Relaxed structures: C2/m CuAl(001) on I-42d CuAlTe2(110)

4 cells of CuAl(001) on 2 of CuAlTe2(110), with [010] along [1-10]; the film is strained by +4.7% and +0.2% in the plane and −1.3% along its normal. The learned potential PET-MAD placed the film on the substrate, for up to three pairs of terminations. DFT then relaxed up to 6 Å on each side of the interface, with the rest of the substrate held and the rest of the film rigid, and the same atoms of each slab alone.

The interface (78 Al, 78 Cu and 36 Te atoms), relaxed in r2SCAN+rVV10:
192
Lattice="4.9333 6.9338 0 -9.7455 6.9338 0 0 0 48" pbc="T T F"
Te -0.092 2.566 6.978
Te -2.498 9.5 6.978
Te -4.996 6.087 7.32
Te 2.344 6.087 7.32
Cu -0.404 0.307 8.019
Cu -2.81 7.241 8.019
Al 1.873 3.648 8.111
Al -0.533 10.582 8.111
Cu -0.842 3.397 9.272
Cu -3.248 10.33 9.272
Te -3.499 2.682 9.509
Te -1.187 5.999 9.493
Al -6.095 7.007 9.484
Al 1.245 7.007 9.484
Te -5.905 9.616 9.509
Te -3.593 12.933 9.493
Te 0.058 2.599 11.571
Cu -4.847 3.472 11.554
Te -4.896 6.05 11.643
Te 2.444 6.05 11.643
Al -2.417 6.899 11.614
Te -2.348 9.533 11.571
Cu -7.253 10.406 11.554
Al -4.823 13.833 11.614
Al -1.203 3.467 13.731
Cu -6.076 6.934 13.731
Cu 1.264 6.934 13.731
Te -6.083 9.503 13.693
Te 1.257 9.503 13.693
Al -3.609 10.401 13.731
Te -8.505 6.098 13.769
Te -1.166 6.098 13.769
Te -4.836 6.098 15.82
Te 2.504 6.098 15.82
Cu 0 0 15.858
Te -0.007 2.569 15.896
Al -4.873 3.467 15.858
Al 2.467 3.467 15.858
Cu -2.406 6.934 15.858
Te -2.413 9.503 15.896
Te -1.21 6.036 17.948
Te -3.616 12.97 17.948
Te -3.633 2.631 18.024
Cu -1.203 3.467 17.986
Al -6.076 6.934 17.986
Al 1.264 6.934 17.986
Te -6.039 9.565 18.024
Cu -3.609 10.401 17.986
Te 0.01 2.583 20.049
Te -2.328 9.589 20.017
Cu -4.855 3.519 20.102
Te 2.448 5.966 20.11
Te -4.857 6.075 20.142
Al -2.376 6.962 20.132
Cu -7.318 10.34 20.108
Al -4.825 13.82 20.151
Cu 1.233 6.961 22.099
Al -3.656 10.371 22.131
Al -1.243 3.476 22.183
Cu -6.12 6.976 22.167
Te 1.211 9.498 22.185
Te -6.132 9.556 22.235
Te -1.201 6.09 22.342
Te -8.514 6.084 22.361
Te -5.171 5.568 24.139
Te 0.384 3.085 24.218
Te 2.803 6.599 24.156
Te -2.677 9.009 24.169
Al -6.474 10.818 24.622
Cu -2.516 6.179 24.677
Al 0.13 9.795 24.662
Cu -4.366 13.416 24.958
Cu -0.944 1.668 25.906
Cu -1.015 4.558 25.903
Cu -7.002 6.357 25.926
Cu 1.522 5.223 25.978
Cu -4.45 7.156 26.008
Cu 1.411 8.051 25.974
Cu -4.603 9.864 25.951
Cu -1.953 10.651 26.031
Al -2.819 5.829 27.143
Al -0.13 6.508 27.115
Al -8.868 7.647 27.146
Al -3.722 11.861 27.064
Al -2.469 3.006 27.189
Al -6.119 8.286 27.196
Al -0.369 9.348 27.27
Al -6.491 11.098 27.277
Al 0.459 3.492 27.598
Al -5.602 5.26 27.622
Al 2.983 6.991 27.593
Al -3.16 8.688 27.598
Cu -3.878 4.028 28.817
Cu -1.335 4.816 28.825
Cu -7.437 6.562 28.83
Cu -1.423 7.49 28.837
Cu 1.149 8.274 28.808
Cu -7.531 9.25 28.828
Cu -4.952 10.039 28.814
Cu -5.054 12.696 28.842
Al 0.367 1.016 30.059
Al -1.97 2.666 30.131
Cu 0.442 3.572 30.127
Al 2.828 4.485 30.117
Cu -5.668 5.296 30.135
Al 0.49 6.133 30.12
Al -3.28 6.209 30.066
Cu 2.908 7.037 30.122
Al -5.607 7.869 30.121
Cu -3.202 8.766 30.118
Al -0.801 9.68 30.101
Al -3.137 11.339 30.122
Cu -3.885 4.051 31.377
Cu -1.329 4.814 31.41
Cu -7.435 6.547 31.41
Cu -1.419 7.518 31.377
Cu 1.137 8.281 31.41
Cu -7.525 9.251 31.377
Cu -4.969 10.014 31.41
Cu -5.058 12.718 31.377
Al 0.384 3.632 32.674
Al -5.722 5.366 32.674
Al 2.851 7.099 32.674
Al -3.255 8.833 32.674
Al -2.849 5.912 32.869
Al -8.956 7.646 32.869
Al -0.383 9.379 32.869
Al -6.489 11.113 32.869
Al -2.444 2.986 33.069
Al 0.022 6.453 33.069
Al -6.084 8.186 33.069
Al -3.617 11.653 33.069
Cu -0.728 1.806 34.331
Cu 1.739 5.273 34.331
Cu -4.367 7.006 34.331
Cu -1.9 10.473 34.331
Cu -4.276 4.302 34.364
Cu -1.809 7.769 34.364
Cu -7.915 9.503 34.364
Cu -5.448 12.97 34.364
Cu -2.486 3.041 35.639
Al -0.083 3.945 35.605
Al -6.189 5.679 35.605
Cu -0.02 6.508 35.639
Al 2.383 7.412 35.605
Cu -6.126 8.242 35.639
Al -3.723 9.146 35.605
Cu -3.659 11.708 35.639
Al -2.424 5.608 35.672
Al -8.53 7.341 35.672
Al 0.042 9.075 35.672
Al -6.064 10.808 35.672
Cu -0.704 1.774 36.922
Cu -4.264 4.306 36.916
Cu 1.763 5.241 36.922
Cu -4.343 6.975 36.922
Cu -1.798 7.773 36.916
Cu -7.904 9.506 36.916
Cu -1.877 10.442 36.922
Cu -5.437 12.973 36.916
Al -2.539 3.079 38.139
Al -0.073 6.546 38.139
Al -6.179 8.28 38.139
Al -3.712 11.747 38.139
Al 0.297 3.673 38.372
Al -5.809 5.407 38.372
Al 2.764 7.14 38.372
Al -3.342 8.874 38.372
Al -2.899 5.946 38.611
Al -9.005 7.679 38.611
Al -0.432 9.413 38.611
Al -6.539 11.146 38.611
Cu -1.167 2.102 39.957
Cu -1.174 4.719 39.955
Cu 1.3 5.569 39.957
Cu -7.28 6.453 39.955
Cu -4.806 7.302 39.957
Cu 1.292 8.186 39.955
Cu -4.814 9.92 39.955
Cu -2.34 10.769 39.957
Al -3.142 3.51 40.885
Al -0.675 6.977 40.885
Al -6.781 8.71 40.885
Al -4.314 12.177 40.885
Al 0.751 3.35 41.066
Al -5.355 5.083 41.066
Cu -3.002 6.024 41.062
Al 3.217 6.817 41.066
Cu -9.108 7.757 41.062
Al -2.889 8.55 41.066
Cu -0.535 9.49 41.062
Cu -6.641 11.224 41.062

The strained slab of C2/m CuAl(001) alone (60 Al and 60 Cu atoms), relaxed in r2SCAN+rVV10:
120
Lattice="4.9333 6.9338 0 -9.7455 6.9338 0 0 0 28" pbc="T T F"
Cu -1.013 4.598 6.603
Cu -7.119 6.332 6.602
Cu 1.453 8.065 6.602
Cu -4.652 9.798 6.603
Cu -1.054 2.016 6.684
Cu 1.409 5.486 6.689
Cu -4.697 7.219 6.689
Cu -2.226 10.683 6.684
Al -2.913 3.339 7.219
Al -0.456 6.813 7.204
Al -6.562 8.547 7.204
Al -4.086 12.006 7.22
Al -2.897 5.937 7.596
Al -9.003 7.67 7.597
Al -0.428 9.406 7.597
Al -6.535 11.14 7.596
Al 0.579 3.465 7.929
Al -5.529 5.199 7.93
Al 3.044 6.934 7.93
Al -3.06 8.666 7.929
Cu -1.358 4.842 9.245
Cu -7.464 6.575 9.245
Cu 1.11 8.309 9.245
Cu -4.997 10.043 9.245
Cu -3.863 4.016 9.298
Cu -1.394 7.482 9.296
Cu -7.5 9.215 9.296
Cu -5.036 12.684 9.298
Al 0.338 1.031 10.453
Al -1.987 2.677 10.47
Cu 0.411 3.585 10.492
Al 2.804 4.497 10.452
Cu -5.695 5.319 10.493
Al 0.479 6.143 10.47
Al -3.301 6.231 10.452
Cu 2.877 7.052 10.493
Al -5.627 7.877 10.47
Cu -3.228 8.785 10.492
Al -0.835 9.697 10.453
Al -3.16 11.344 10.47
Cu -3.913 4.066 11.768
Cu -1.357 4.829 11.801
Cu -7.463 6.562 11.801
Cu -1.446 7.533 11.768
Cu 1.11 8.296 11.801
Cu -7.552 9.267 11.768
Cu -4.996 10.029 11.801
Cu -5.085 12.733 11.768
Al 0.357 3.648 13.065
Al -5.749 5.381 13.065
Al 2.824 7.115 13.065
Al -3.282 8.848 13.065
Al -2.877 5.928 13.259
Al -8.983 7.661 13.259
Al -0.41 9.394 13.259
Al -6.516 11.128 13.259
Al -2.472 3.001 13.46
Al -0.005 6.468 13.46
Al -6.111 8.202 13.46
Al -3.644 11.669 13.46
Cu -0.755 1.821 14.722
Cu 1.712 5.288 14.722
Cu -4.394 7.021 14.722
Cu -1.928 10.488 14.722
Cu 1.803 2.584 14.755
Cu -4.303 4.318 14.755
Cu 4.27 6.051 14.755
Cu -1.836 7.784 14.755
Cu -2.514 3.056 16.03
Al -0.111 3.961 15.996
Al -6.217 5.694 15.996
Cu -0.047 6.523 16.03
Al 2.356 7.428 15.996
Cu -6.153 8.257 16.03
Al -3.75 9.161 15.996
Cu -3.686 11.724 16.03
Al -2.452 5.623 16.063
Al -8.558 7.357 16.063
Al 0.015 9.09 16.063
Al -6.091 10.823 16.063
Cu -0.731 1.79 17.313
Cu 1.814 2.588 17.307
Cu -4.292 4.321 17.307
Cu 1.736 5.257 17.313
Cu 4.281 6.055 17.307
Cu -4.371 6.99 17.313
Cu -1.825 7.788 17.307
Cu -1.904 10.457 17.313
Al -2.567 3.095 18.53
Al -0.1 6.562 18.53
Al -6.206 8.295 18.53
Al -3.74 11.762 18.53
Al 0.27 3.689 18.762
Al -5.836 5.422 18.762
Al 2.736 7.156 18.762
Al -3.37 8.889 18.762
Al -2.926 5.961 19.002
Al -9.033 7.695 19.002
Al -0.46 9.428 19.002
Al -6.566 11.162 19.002
Cu -1.194 2.117 20.348
Cu -1.202 4.735 20.346
Cu 1.272 5.584 20.348
Cu -7.308 6.468 20.346
Cu -4.834 7.318 20.348
Cu 1.265 8.202 20.346
Cu -4.841 9.935 20.346
Cu -2.367 10.784 20.348
Al -3.169 3.525 21.276
Al -0.702 6.992 21.276
Al -6.808 8.726 21.276
Al -4.342 12.193 21.276
Al 0.723 3.365 21.457
Al -5.383 5.099 21.457
Cu -3.029 6.039 21.453
Al 3.19 6.832 21.457
Cu -9.135 7.772 21.453
Al -2.916 8.566 21.457
Cu -0.562 9.506 21.453
Cu -6.668 11.239 21.453

The interface (78 Al, 78 Cu and 36 Te atoms), relaxed in r2SCAN+rVV10:
192
Lattice="4.9333 6.9338 0 -9.7455 6.9338 0 0 0 48" pbc="T T F"
Te -0.092 2.566 7.037
Te -2.498 9.5 7.037
Te -4.996 6.087 7.378
Te 2.344 6.087 7.378
Cu -0.404 0.307 8.078
Cu -2.81 7.241 8.078
Al 1.873 3.648 8.17
Al -0.533 10.582 8.17
Cu -0.842 3.397 9.33
Cu -3.248 10.33 9.33
Al -6.095 7.007 9.542
Al 1.245 7.007 9.542
Te -3.499 2.682 9.568
Te -1.187 5.999 9.551
Te -5.905 9.616 9.568
Te -3.593 12.933 9.551
Te 0.058 2.599 11.63
Cu -4.847 3.472 11.612
Te -2.348 9.533 11.63
Cu -7.253 10.406 11.612
Te -4.896 6.05 11.701
Te 2.444 6.05 11.701
Al -2.417 6.899 11.673
Al -4.823 13.833 11.673
Al -1.203 3.467 13.789
Te -8.505 6.098 13.827
Te -1.166 6.098 13.827
Cu -6.076 6.934 13.789
Cu 1.264 6.934 13.789
Te -6.083 9.503 13.751
Te 1.257 9.503 13.751
Al -3.609 10.401 13.789
Cu 0 0 15.917
Al -4.873 3.467 15.917
Al 2.467 3.467 15.917
Te -4.836 6.098 15.879
Te 2.504 6.098 15.879
Cu -2.406 6.934 15.917
Te -0.007 2.569 15.954
Te -2.413 9.503 15.954
Cu -1.203 3.467 18.044
Te -1.21 6.036 18.006
Al -6.076 6.934 18.044
Al 1.264 6.934 18.044
Cu -3.609 10.401 18.044
Te -3.616 12.97 18.006
Te -3.633 2.631 18.082
Te -6.039 9.565 18.082
Te 0.072 2.659 20.093
Cu 2.472 3.52 20.13
Te -2.401 9.52 20.112
Cu 0.007 10.361 20.126
Te -4.89 5.975 20.193
Te 2.485 6.069 20.223
Al -2.413 6.893 20.188
Al -9.716 6.957 20.183
Al -1.242 3.46 22.218
Cu -6.111 6.893 22.236
Te -6.129 9.438 22.158
Te 1.23 9.549 22.202
Cu 1.26 6.97 22.277
Al -3.661 10.38 22.253
Te -1.16 6.128 22.377
Te -3.637 12.998 22.387
Te -0.408 2.077 24.327
Te 2.043 5.5 24.41
Te -4.53 6.628 24.383
Al -7.491 9.663 24.443
Te -2.069 10.061 24.371
Al -4.256 3.925 24.466
Cu -1.847 7.474 24.633
Cu -5.162 13.049 24.607
Cu -2.515 3.005 26.003
Cu -2.496 5.526 26.002
Cu 0.004 6.449 25.972
Cu -8.474 7.379 26.037
Cu -6.133 8.268 26.007
Cu -6.014 10.853 26.041
Cu -3.592 11.672 25.976
Cu 0.022 8.993 26.058
Al -0.626 4.304 27.182
Cu 1.795 5.181 27.223
Al -6.703 6.028 27.194
Al 4.293 6.1 27.178
Cu -4.309 6.925 27.212
Al -1.871 7.748 27.203
Al 1.886 7.749 27.207
Al -4.238 9.49 27.21
Cu -0.658 1.729 27.262
Al 1.793 2.631 27.348
Al -4.352 4.299 27.338
Cu -1.825 10.395 27.284
Cu -2.409 2.968 28.546
Cu -2.562 5.664 28.549
Cu 0.059 6.439 28.548
Cu -6.155 10.92 28.548
Cu -3.584 11.643 28.542
Cu -8.644 7.426 28.563
Cu -6.053 8.16 28.555
Cu -0.106 9.1 28.565
Al -0.586 1.675 29.829
Al 1.888 5.144 29.813
Al -4.242 6.854 29.809
Al -1.766 10.321 29.838
Al -1.005 4.582 30
Al -7.109 6.306 30.004
Al 1.474 8.051 30.006
Al -4.646 9.786 30.008
Al -3.895 4.01 30.212
Al -1.44 7.479 30.191
Al -7.519 9.229 30.216
Al -5.066 12.704 30.188
Cu -2.042 2.717 31.493
Cu 0.516 3.481 31.46
Cu -5.59 5.214 31.46
Cu 0.425 6.184 31.493
Cu 2.983 6.947 31.46
Cu -5.681 7.918 31.493
Cu -3.123 8.681 31.46
Cu -3.214 11.385 31.493
Al -0.128 1.341 32.735
Al 2.339 4.808 32.735
Al -3.767 6.541 32.735
Al -1.301 10.008 32.735
Cu -3.831 3.979 32.769
Al -1.426 4.879 32.801
Al -7.532 6.612 32.801
Cu -1.364 7.446 32.769
Al 1.04 8.346 32.801
Cu -7.47 9.179 32.769
Al -5.066 10.079 32.801
Cu -5.004 12.646 32.769
Cu 0.487 3.503 34.043
Cu -5.619 5.236 34.043
Cu 2.954 6.97 34.043
Cu -3.152 8.703 34.043
Cu -2.069 2.74 34.076
Cu 0.398 6.207 34.076
Cu -5.708 7.94 34.076
Cu -3.242 11.407 34.076
Al -3.783 3.921 35.34
Al -1.316 7.388 35.34
Al -7.422 9.122 35.34
Al -4.955 12.589 35.34
Al -0.549 1.642 35.535
Al 1.918 5.109 35.535
Al -4.188 6.842 35.535
Al -1.722 10.309 35.535
Al -0.954 4.568 35.735
Al -7.06 6.301 35.735
Al 1.513 8.035 35.735
Al -4.593 9.768 35.735
Cu 0.879 3.238 36.992
Cu -5.227 4.971 36.992
Cu -2.671 5.753 37
Cu 3.346 6.705 36.992
Cu -8.777 7.486 37
Cu -2.76 8.438 36.992
Cu -0.204 9.22 37
Cu -6.31 10.953 37
Al -3.305 3.596 38.222
Al -0.838 7.063 38.222
Al -6.944 8.796 38.222
Al -4.478 12.263 38.222
Al -0.957 1.93 38.279
Cu -0.891 4.496 38.273
Al 1.509 5.397 38.279
Cu -6.997 6.229 38.273
Al -4.597 7.13 38.279
Cu 1.575 7.963 38.273
Cu -4.53 9.696 38.273
Al -2.13 10.597 38.279
Cu 0.898 3.219 39.624
Cu -5.208 4.953 39.624
Cu -2.683 5.765 39.609
Cu 3.365 6.686 39.624
Cu -8.789 7.498 39.609
Cu -2.741 8.419 39.624
Cu -0.217 9.232 39.609
Cu -6.323 10.965 39.609
Al -0.89 4.49 40.853
Al -6.996 6.223 40.853
Al 1.577 7.957 40.853
Al -4.529 9.69 40.853
Al -3.511 3.742 41.022
Al -1.045 7.209 41.022
Al -7.151 8.942 41.022
Al -4.684 12.409 41.022
Al -0.725 1.762 41.05
Al 1.742 5.229 41.05
Al -4.364 6.963 41.05
Al -1.897 10.43 41.05

The strained slab of C2/m CuAl(001) alone (60 Al and 60 Cu atoms), relaxed in r2SCAN+rVV10:
120
Lattice="4.9333 6.9338 0 -9.7455 6.9338 0 0 0 28" pbc="T T F"
Cu -2.555 3.066 6.547
Cu -2.386 5.556 6.54
Cu -0.088 6.533 6.547
Cu -8.492 7.29 6.54
Cu -6.194 8.266 6.547
Cu 0.081 9.024 6.54
Cu -6.025 10.757 6.54
Cu -3.728 11.733 6.547
Al 1.719 2.636 7.543
Al -0.536 4.24 7.501
Al -4.388 4.369 7.543
Al -6.642 5.973 7.501
Al 4.185 6.103 7.543
Al 1.931 7.707 7.501
Al -1.921 7.836 7.543
Al -4.175 9.441 7.501
Cu -0.65 1.71 7.669
Cu 1.817 5.177 7.669
Cu -4.289 6.911 7.669
Cu -1.822 10.378 7.669
Cu -2.397 2.953 9.002
Cu -2.533 5.66 8.984
Cu 0.07 6.42 9.002
Cu -8.639 7.394 8.984
Cu -6.037 8.153 9.002
Cu -0.067 9.127 8.984
Cu -6.172 10.861 8.984
Cu -3.57 11.62 9.002
Al -0.577 1.65 10.22
Al 1.89 5.117 10.22
Al -4.217 6.85 10.22
Al -1.75 10.317 10.22
Al -0.962 4.545 10.365
Al -7.068 6.278 10.365
Al 1.505 8.012 10.365
Al -4.601 9.745 10.365
Al -3.901 4.019 10.575
Al -1.434 7.487 10.575
Al -7.54 9.22 10.575
Al -5.073 12.687 10.575
Cu -2.033 2.704 11.888
Cu 0.525 3.467 11.855
Cu -5.581 5.201 11.855
Cu 0.434 6.171 11.888
Cu 2.992 6.934 11.855
Cu -5.672 7.905 11.888
Cu -3.114 8.668 11.855
Cu -3.205 11.372 11.888
Al -0.119 1.328 13.13
Al 2.348 4.795 13.13
Al -3.758 6.528 13.13
Al -1.292 9.995 13.13
Cu -3.822 3.966 13.163
Al -1.417 4.866 13.196
Al -7.523 6.599 13.196
Cu -1.355 7.433 13.163
Al 1.049 8.333 13.196
Cu -7.461 9.166 13.163
Al -5.057 10.066 13.196
Cu -4.995 12.633 13.163
Cu 0.496 3.49 14.438
Cu -5.61 5.223 14.438
Cu 2.963 6.957 14.438
Cu -3.143 8.69 14.438
Cu -2.06 2.727 14.471
Cu 0.407 6.194 14.471
Cu -5.699 7.927 14.471
Cu -3.233 11.394 14.471
Al -3.774 3.908 15.735
Al -1.307 7.375 15.735
Al -7.413 9.109 15.735
Al -4.946 12.576 15.735
Al -0.54 1.629 15.929
Al 1.927 5.096 15.929
Al -4.179 6.829 15.929
Al -1.712 10.296 15.929
Al -0.945 4.555 16.13
Al -7.051 6.288 16.13
Al 1.522 8.022 16.13
Al -4.584 9.755 16.13
Cu 0.888 3.225 17.387
Cu -5.218 4.958 17.387
Cu -2.662 5.74 17.395
Cu 3.355 6.692 17.387
Cu -8.768 7.473 17.395
Cu -2.751 8.425 17.387
Cu -0.195 9.207 17.395
Cu -6.301 10.94 17.395
Al -3.296 3.583 18.617
Al -0.829 7.05 18.617
Al -6.935 8.783 18.617
Al -4.469 12.25 18.617
Al -0.948 1.917 18.674
Cu -0.882 4.483 18.668
Al 1.518 5.384 18.674
Cu -6.988 6.216 18.668
Al -4.588 7.117 18.674
Cu 1.585 7.949 18.668
Cu -4.521 9.683 18.668
Al -2.121 10.584 18.674
Cu 0.907 3.206 20.019
Cu -5.199 4.94 20.019
Cu -2.674 5.752 20.004
Cu 3.374 6.673 20.019
Cu -8.78 7.486 20.004
Cu -2.732 8.406 20.019
Cu -0.207 9.219 20.004
Cu -6.313 10.952 20.004
Al -0.881 4.477 21.248
Al -6.987 6.21 21.248
Al 1.586 7.944 21.248
Al -4.52 9.677 21.248
Al -0.716 1.75 21.445
Al -3.502 3.729 21.417
Al 1.751 5.216 21.445
Al -4.355 6.95 21.445
Al -1.035 7.196 21.417
Al -7.142 8.929 21.417
Al -1.888 10.417 21.445
Al -4.675 12.396 21.417

The interface (78 Al, 78 Cu and 36 Te atoms), relaxed in r2SCAN+rVV10:
192
Lattice="4.9333 6.9338 0 -9.7455 6.9338 0 0 0 48" pbc="T T F"
Te -0.092 2.566 6.753
Te -2.498 9.5 6.753
Te -4.996 6.087 7.095
Te 2.344 6.087 7.095
Cu -0.404 0.307 7.795
Cu -2.81 7.241 7.795
Al 1.873 3.648 7.887
Al -0.533 10.582 7.887
Cu -0.842 3.397 9.047
Cu -3.248 10.33 9.047
Te -3.499 2.682 9.284
Te -1.187 5.999 9.268
Al -6.095 7.007 9.259
Al 1.245 7.007 9.259
Te -5.905 9.616 9.284
Te -3.593 12.933 9.268
Te 0.058 2.599 11.347
Cu -4.847 3.472 11.329
Te -2.348 9.533 11.347
Cu -7.253 10.406 11.329
Te -4.896 6.05 11.418
Te 2.444 6.05 11.418
Al -2.417 6.899 11.39
Al -4.823 13.833 11.39
Al -1.203 3.467 13.506
Te -8.505 6.098 13.544
Te -1.166 6.098 13.544
Cu -6.076 6.934 13.506
Cu 1.264 6.934 13.506
Te -6.083 9.503 13.468
Te 1.257 9.503 13.468
Al -3.609 10.401 13.506
Cu 0 0 15.633
Al -4.873 3.467 15.633
Al 2.467 3.467 15.633
Te -4.836 6.098 15.596
Te 2.504 6.098 15.596
Cu -2.406 6.934 15.633
Te -0.007 2.569 15.671
Te -2.413 9.503 15.671
Te -1.21 6.036 17.723
Te -3.616 12.97 17.723
Te -3.633 2.631 17.799
Cu -1.203 3.467 17.761
Al -6.076 6.934 17.761
Al 1.264 6.934 17.761
Te -6.039 9.565 17.799
Cu -3.609 10.401 17.761
Te 0.052 2.625 19.818
Te -2.333 9.535 19.8
Cu -4.863 3.462 19.883
Te -4.832 6.013 19.882
Te 2.472 5.995 19.898
Al -2.339 6.9 19.944
Cu -7.271 10.366 19.899
Al -4.812 13.86 19.907
Te -3.611 2.573 21.929
Cu -6.098 6.868 21.904
Cu 1.222 6.95 21.901
Al -3.655 10.34 21.897
Al -1.159 3.533 21.968
Te -6.097 9.417 21.977
Te -3.587 12.97 22.089
Te -1.195 6.147 22.19
Te 0.156 2.552 24.039
Te -4.979 5.893 24.012
Te 2.537 6.109 23.98
Te -2.406 9.474 24.076
Cu -9.594 6.907 24.324
Al 0.229 9.953 24.297
Al -6.784 10.461 24.342
Cu -3.015 7.016 25.146
Al -1.576 2.759 26.227
Al 0.939 6.193 26.196
Al -5.388 7.637 26.217
Al -3.023 11.156 26.206
Cu -7.91 6.741 26.34
Cu 0.969 8.884 26.325
Cu -5.43 10.205 26.341
Cu -1.497 5.342 26.405
Al -5.328 12.784 26.399
Al -3.86 4.421 26.514
Al -1.245 7.787 26.628
Al -7.61 9.238 26.748
Cu 0.121 1.194 27.559
Cu 0.168 3.982 27.573
Cu 2.621 4.699 27.624
Cu -6.073 5.622 27.577
Cu -3.375 6.566 27.591
Cu 2.594 7.515 27.594
Cu -3.581 9.098 27.575
Cu -0.932 10.023 27.588
Al -1.756 5.294 28.897
Al -7.885 7.009 28.868
Al 0.741 8.809 28.856
Al -5.436 10.431 28.852
Al 1.126 5.881 29.021
Al -5.003 7.52 29.038
Al -2.537 11.005 29.032
Al -1.29 2.406 29.05
Al -4.568 4.669 29.286
Al 3.995 6.344 29.261
Al -2.059 8.181 29.302
Al 1.533 2.967 29.353
Cu -2.852 3.46 30.518
Cu -0.294 4.26 30.534
Cu -6.409 5.957 30.509
Cu -0.373 6.93 30.539
Cu 2.188 7.715 30.494
Cu -6.501 8.635 30.524
Cu -3.95 9.425 30.506
Cu -4.032 12.106 30.522
Al -0.936 2.083 31.846
Cu 1.469 2.983 31.814
Cu -4.637 4.717 31.814
Al -2.234 5.621 31.78
Al 1.531 5.55 31.846
Cu 3.936 6.45 31.814
Al -4.575 7.284 31.846
Al -8.34 7.355 31.78
Cu -2.17 8.184 31.814
Al 0.233 9.088 31.78
Al -5.873 10.822 31.78
Al -2.108 10.751 31.846
Cu -2.849 3.459 33.089
Cu -0.293 4.222 33.121
Cu -6.399 5.955 33.121
Cu -0.382 6.926 33.089
Cu 2.174 7.689 33.121
Cu -6.488 8.659 33.089
Cu -3.932 9.422 33.121
Cu -4.022 12.126 33.089
Al 1.421 3.041 34.386
Al -4.685 4.774 34.386
Al 3.887 6.508 34.386
Al -2.219 8.241 34.386
Al -1.813 5.32 34.58
Al -7.919 7.054 34.58
Al 0.654 8.787 34.58
Al -5.452 10.521 34.58
Al -1.408 2.394 34.78
Al 1.059 5.861 34.78
Al -5.047 7.595 34.78
Al -2.581 11.062 34.78
Cu 0.309 1.214 36.042
Cu 2.776 4.681 36.042
Cu -3.331 6.414 36.042
Cu -0.864 9.881 36.042
Cu -3.239 3.711 36.075
Cu -0.773 7.177 36.075
Cu -6.879 8.911 36.075
Cu -4.412 12.378 36.075
Cu -1.454 2.454 37.352
Al 0.938 3.369 37.365
Al -1.375 5.007 37.373
Al -5.168 5.102 37.365
Cu 1.013 5.921 37.352
Al -7.481 6.74 37.373
Al 3.405 6.835 37.365
Cu -5.093 7.654 37.352
Al 1.091 8.474 37.373
Al -2.701 8.569 37.365
Al -5.015 10.207 37.373
Cu -2.627 11.121 37.352
Cu -3.271 3.746 38.529
Cu -0.804 7.213 38.529
Cu -6.91 8.946 38.529
Cu -4.443 12.413 38.529
Cu 0.314 1.197 38.605
Cu 2.781 4.664 38.605
Cu -3.326 6.397 38.605
Cu -0.859 9.864 38.605
Al -1.618 2.562 39.918
Al 0.848 6.029 39.918
Al -5.258 7.763 39.918
Al -2.791 11.23 39.918
Al -1.809 5.313 40.238
Al -7.915 7.046 40.238
Al 0.657 8.78 40.238
Al -5.449 10.513 40.238
Al 1.76 2.776 40.482
Al -4.346 4.509 40.482
Al 4.227 6.242 40.482
Al -1.879 7.976 40.482
Cu -0.041 4.053 41.182
Cu -6.147 5.786 41.182
Cu 2.425 7.52 41.182
Cu -3.681 9.253 41.182
Cu -0.042 1.446 41.295
Cu 2.425 4.913 41.295
Cu -3.681 6.647 41.295
Cu -1.214 10.114 41.295
